Relaxed structures: Ca3BeN2O

In Ca3BeN2O, every Ca atom was replaced by Mg or Sr. Each began in the structure of Ca3BeN2O, and the atoms and the lattice relaxed within its symmetry.

Ca3BeN2O (P4/mmm), relaxed in rSCAN (VASP):
{"group": "P4/mmm", "cell": {"a": 3.506, "c": 8.107}, "sites": [["Be", "1b", 0, 0, 0.5], ["Ca", "1a", 0, 0, 0], ["Ca", "2h", 0.5, 0.5, 0.2828], ["N", "2g", 0, 0, 0.3113], ["O", "1c", 0.5, 0.5, 0]]}

Mg3BeN2O (P4/mmm), relaxed in rSCAN (VASP):
{"group": "P4/mmm", "cell": {"a": 3.064, "c": 7.534}, "sites": [["Be", "1b", 0, 0, 0.5], ["Mg", "1a", 0, 0, 0], ["Mg", "2h", 0.5, 0.5, 0.2664], ["N", "2g", 0, 0, 0.2982], ["O", "1c", 0.5, 0.5, 0]]}

Sr3BeN2O (P4/mmm), relaxed in PBEsol (VASP):
{"group": "P4/mmm", "cell": {"a": 3.745, "c": 8.425}, "sites": [["Be", "1b", 0, 0, 0.5], ["N", "2g", 0, 0, 0.3164], ["O", "1c", 0.5, 0.5, 0], ["Sr", "1a", 0, 0, 0], ["Sr", "2h", 0.5, 0.5, 0.2904]]}

Sr3BeN2O (P4/mmm), relaxed in rSCAN (VASP):
{"group": "P4/mmm", "cell": {"a": 3.771, "c": 8.454}, "sites": [["Be", "1b", 0, 0, 0.5], ["N", "2g", 0, 0, 0.3183], ["O", "1c", 0.5, 0.5, 0], ["Sr", "1a", 0, 0, 0], ["Sr", "2h", 0.5, 0.5, 0.2905]]}

Sr3BeN2O (P4/mmm), held on the lattice of Ca3BeN2O, relaxed in r2SCAN (VASP):
{"group": "P4/mmm", "cell": {"a": 3.512, "c": 8.126}, "sites": [["Be", "1b", 0, 0, 0.5], ["N", "2g", 0, 0, 0.317], ["O", "1c", 0.5, 0.5, 0], ["Sr", "1a", 0, 0, 0], ["Sr", "2h", 0.5, 0.5, 0.2942]]}

Sr3BeN2O (P4/mmm), held on the lattice of Ca3BeN2O, relaxed in PBEsol (VASP):
{"group": "P4/mmm", "cell": {"a": 3.483, "c": 8.083}, "sites": [["Be", "1b", 0, 0, 0.5], ["N", "2g", 0, 0, 0.315], ["O", "1c", 0.5, 0.5, 0], ["Sr", "1a", 0, 0, 0], ["Sr", "2h", 0.5, 0.5, 0.2943]]}

Sr3BeN2O (P4/mmm), held on the lattice of Ca3BeN2O, relaxed in rSCAN (VASP):
{"group": "P4/mmm", "cell": {"a": 3.506, "c": 8.107}, "sites": [["Be", "1b", 0, 0, 0.5], ["N", "2g", 0, 0, 0.3169], ["O", "1c", 0.5, 0.5, 0], ["Sr", "1a", 0, 0, 0], ["Sr", "2h", 0.5, 0.5, 0.2942]]}
